Relaxed point defects in AlCu3S4 (P-43m)

Each is one defect in a periodic cell, named by the atoms that it adds and removes. Nearby atoms may have rearranged, and its site needn't be the most stable one. Unless it was free, the lattice is the bulk crystal's, which may come from another functional.

One Cu vacancy (Al8Cu23S32), relaxed in r2SCAN:
63
Lattice="10.4617 0 0 0 10.4617 0 0 0 10.4617" pbc="T T T"
Al 0.025 0.028 0.028
Al 5.22 -0.001 -0.001
Cu 2.593 2.599 0.031
Cu 7.869 2.632 0.031
Al 5.242 5.231 -0.001
Al 10.437 5.202 0.028
S 1.293 1.323 1.323
S 6.53 1.299 1.299
S 3.932 3.931 1.299
S 9.169 3.908 1.323
S 1.306 6.533 1.307
S 6.545 6.536 1.311
S 3.917 9.156 1.311
S 9.156 9.16 1.307
Cu 2.593 0.031 2.599
Cu 7.869 0.031 2.632
Cu 5.231 2.615 2.615
Cu 2.593 5.2 2.632
Cu 7.869 5.2 2.599
Cu 0 7.846 2.615
Cu 5.231 7.846 2.615
S 3.932 1.299 3.931
S 9.169 1.323 3.908
S 1.293 3.908 3.908
S 6.53 3.931 3.931
S 3.917 6.536 3.919
S 9.156 6.533 3.924
S 1.306 9.16 3.924
S 6.545 9.156 3.919
Al 5.242 -0.001 5.231
Al 10.437 0.028 5.202
Cu 2.593 2.632 5.2
Cu 7.869 2.599 5.2
Al 0.025 5.202 5.202
Al 5.22 5.231 5.231
Cu 2.611 7.847 5.232
Cu 7.851 7.846 5.232
S 1.306 1.307 6.533
S 6.545 1.311 6.536
S 3.917 3.919 6.536
S 9.156 3.924 6.533
S 1.3 6.534 6.534
S 6.535 6.534 6.534
S 3.926 9.158 6.534
S 9.162 9.159 6.534
Cu 0 2.615 7.846
Cu 5.231 2.615 7.846
Cu 2.611 5.232 7.847
Cu 7.851 5.232 7.846
Cu 0 7.846 7.846
Cu 5.231 7.846 7.846
Cu 2.611 10.46 7.846
Cu 7.851 10.46 7.847
S 3.917 1.311 9.156
S 9.156 1.307 9.16
S 1.306 3.924 9.16
S 6.545 3.919 9.156
S 3.926 6.534 9.158
S 9.162 6.534 9.159
S 1.3 9.159 9.159
S 6.535 9.158 9.158
Cu 2.611 7.846 10.46
Cu 7.851 7.847 10.46
